Relaxed point defects in ZnMg3S4 (Pmn21)

Each is one defect in a periodic cell, named by the atoms that it adds and removes. Nearby atoms may have rearranged, and its site needn't be the most stable one. Unless it was free, the lattice is the bulk crystal's, which may come from another functional.

One S vacancy (Mg24S31Zn8), relaxed in r2SCAN:
63
Lattice="7.9445 6.8781 -6.4144 15.8889 0 -12.8287 -15.8889 -13.7562 0" pbc="T T T"
S 7.944 -5.818 -16.814
S 15.889 1.065 -16.784
Mg 11.917 -1.111 -16.051
Mg 17.86 2.325 -16.06
Mg 19.83 5.754 -16.063
Mg 9.916 -4.588 -16.041
S 15.889 5.707 -13.684
S 2.041 -11.443 -13.582
S 3.956 -7.951 -13.583
S 5.928 -4.591 -13.585
S 9.961 -4.591 -13.585
S 11.891 -1.05 -13.593
S 13.848 2.313 -13.582
Mg 6.072 -2.21 -12.991
Mg 9.817 -2.21 -12.991
Mg 15.889 1.127 -12.858
Mg 7.944 -5.778 -12.829
Zn 3.977 -5.711 -12.832
Zn 11.935 1.17 -12.821
Mg 1.969 -9.128 -12.723
Mg 13.92 4.628 -12.723
S 3.986 -5.694 -10.485
S 6.047 -2.238 -10.491
S 9.842 -2.238 -10.491
S 7.944 1.026 -10.492
S 11.921 1.176 -10.473
S 0 -5.894 -10.25
S -1.87 -9.1 -10.244
S 1.87 -9.1 -10.244
Mg -1.971 -11.466 -9.627
Mg 1.975 -4.605 -9.632
Mg 5.973 -4.553 -9.646
Zn 7.944 -1.154 -9.616
Mg 4.003 -1.124 -9.648
Mg 9.897 2.257 -9.644
Mg 11.916 5.767 -9.637
Zn 0 -8.037 -9
S 0 -1.183 -7.277
S 7.944 5.703 -7.265
S -5.929 -11.513 -7.168
S -3.946 -7.928 -7.178
S -2.033 -4.65 -7.174
S 2.033 -4.65 -7.174
S 3.988 -1.073 -7.168
S 5.929 2.243 -7.168
Mg 0 -5.898 -6.574
Mg -5.932 -9.17 -6.424
Zn -3.99 -5.708 -6.406
Mg -1.993 -2.302 -6.424
Mg 1.993 -2.302 -6.424
Zn 3.968 1.167 -6.417
Mg 5.932 4.587 -6.424
Mg -7.944 -12.677 -6.317
S -3.976 -5.702 -4.058
S 3.958 1.184 -4.07
S -9.886 -9.145 -3.965
S -6.003 -9.145 -3.965
S -1.931 -2.276 -3.964
S 1.931 -2.276 -3.964
Mg -9.919 -11.483 -3.217
Zn -7.944 -8.036 -3.216
Mg -1.952 -4.621 -3.23
Zn 0 -1.161 -3.199
